Relaxed structures from a DFT study of these cases:
- solid Zn(acac)2(py); molecular crystal, 4 formula units per primitive cell
- gaseous Zn(acac)2(py); 4 formula units per primitive cell

They can include metastable forms, forms that only their symmetry keeps from distorting, and reference structures, such as a clean host or a free molecule. Many lattices were held, and may come from another functional.

The crystal (ZnC15H19NO4), relaxed in rev-vdW-DF2 with the lattice free:
{"group": "P2_1/c", "cell": {"a": 8.054, "b": 27.045, "c": 7.705, "beta": 117.65}, "sites": [["C", "4e", 0.0457, 0.162, 0.8144], ["C", "4e", 0.0471, 0.5662, 0.169], ["C", "4e", 0.0521, 0.6165, 0.2128], ["C", "4e", 0.0702, 0.1112, 0.7924], ["C", "4e", 0.0811, 0.5758, 0.7242], ["C", "4e", 0.1333, 0.2479, 0.3655], ["C", "4e", 0.1748, 0.1994, 0.8349], ["C", "4e", 0.1968, 0.5361, 0.291], ["C", "4e", 0.2061, 0.6351, 0.3768], ["C", "4e", 0.3454, 0.5576, 0.4523], ["C", "4e", 0.3552, 0.0395, 0.2662], ["C", "4e", 0.3904, 0.7115, 0.1079], ["C", "4e", 0.4068, 0.0834, 0.4018], ["C", "4e", 0.4632, 0.1273, 0.347], ["C", "4e", 0.4635, 0.6695, 0.0339], ["H", "4e", 0.0045, 0.744, 0.1385], ["H", "4e", 0.0297, 0.5536, 0.5887], ["H", "4e", 0.0629, 0.1411, 0.3789], ["H", "4e", 0.0745, 0.0516, 0.459], ["H", "4e", 0.0842, 0.673, 0.6846], ["H", "4e", 0.1134, 0.5499, 0.8463], ["H", "4e", 0.1391, 0.2241, 0.2518], ["H", "4e", 0.1989, 0.0036, 0.7643], ["H", "4e", 0.2104, 0.5948, 0.7482], ["H", "4e", 0.2166, 0.6741, 0.4185], ["H", "4e", 0.2239, 0.023, 0.2505], ["H", "4e", 0.2375, 0.7145, 0.0138], ["H", "4e", 0.2435, 0.2345, 0.508], ["H", "4e", 0.339, 0.0496, 0.1211], ["H", "4e", 0.4188, 0.7061, 0.2606], ["H", "4e", 0.4556, 0.7465, 0.0981], ["H", "4e", 0.4575, 0.128, 0.2028], ["H", "4e", 0.4643, 0.0107, 0.3314], ["H", "4e", 0.4656, 0.536, 0.5548], ["N", "4e", 0.3505, 0.606, 0.4942], ["O", "4e", 0.2135, 0.0919, 0.7867], ["O", "4e", 0.3305, 0.1926, 0.8295], ["O", "4e", 0.398, 0.0765, 0.563], ["O", "4e", 0.4509, 0.6751, 0.8624], ["Zn", "4e", 0.4227, 0.1307, 0.7569]]}

A free molecule (15 C, 19 H, 1 N, 4 O and 1 Zn atoms), relaxed in rev-vdW-DF2:
40
pbc="F F F"
H 2.922 4.061 3.344
H 0.867 4.703 2.041
H 3.726 1.679 3.215
H -1.02 0.961 -4.157
H -1.075 -3.872 1.759
H -0.278 2.941 0.652
H 2.426 0.044 1.806
H -3.303 2.396 -2.041
H -2.522 2.636 -3.638
H -2.035 3.619 -2.22
H 1.972 -0.757 -4.076
H 0.469 -0.568 -5.037
H 0.702 -1.984 -3.96
H 2.214 -3.909 0.795
H 1.097 -4.617 2.007
H 2.249 -3.322 2.465
H -3.738 -1.697 2.054
H -3.338 -3.42 1.753
H -3.808 -2.333 0.405
O -1.066 1.548 -0.884
O 0.752 -0.515 -1.753
O 1.1 -1.499 0.924
O -1.681 -0.776 0.69
C 2.392 3.324 2.738
C 1.255 3.684 2.016
C 2.84 2.006 2.67
C -0.711 0.798 -3.124
C -0.787 -2.881 1.409
C 0.608 2.719 1.25
C 2.135 1.093 1.89
C -1.319 1.598 -2.136
C 0.282 -0.173 -2.897
C 0.591 -2.609 1.303
C -1.826 -1.972 1.13
N 1.039 1.444 1.19
C -2.354 2.619 -2.554
C 0.88 -0.903 -4.077
C 1.582 -3.692 1.67
C -3.257 -2.4 1.356
Zn 0.02 0.027 0.023

A free molecule (15 C, 19 H, 1 N, 4 O and 1 Zn atoms), relaxed in rev-vdW-DF2:
40
pbc="F F F"
H -2.943 -3.547 3.846
H -3.587 -1.129 3.571
H -1.035 -4.441 2.469
H 4.395 0.089 0.107
H -2.298 2.439 -2.848
H -2.308 0.278 1.919
H 0.154 -2.874 0.897
H 3.102 3.24 0.372
H 4.488 2.244 0.926
H 3.144 2.657 2.041
H 3.449 -3.209 0.038
H 4.677 -2.085 -0.624
H 3.322 -2.67 -1.643
H -1.612 1.221 -4.684
H -1.376 -0.526 -4.352
H 0.032 0.538 -4.468
H -3.245 3.811 -1.249
H -2.239 3.975 0.229
H -3.674 2.938 0.256
O 1.343 1.283 0.698
O 1.466 -1.459 -0.19
O -0.392 -0.138 -1.94
O -1.487 1.433 0.217
C -2.408 -2.902 3.147
C -2.768 -1.564 2.997
C -1.351 -3.401 2.387
C 3.308 0.023 0.155
C -1.802 1.792 -2.124
C -2.066 -0.773 2.092
C -0.689 -2.547 1.509
C 2.616 1.166 0.598
C 2.72 -1.206 -0.202
C -1.059 0.711 -2.633
C -1.984 2.093 -0.759
N -1.042 -1.256 1.362
C 3.403 2.39 1.005
C 3.612 -2.35 -0.631
C -1.014 0.489 -4.128
C -2.841 3.28 -0.378
Zn -0.012 -0.014 0.015
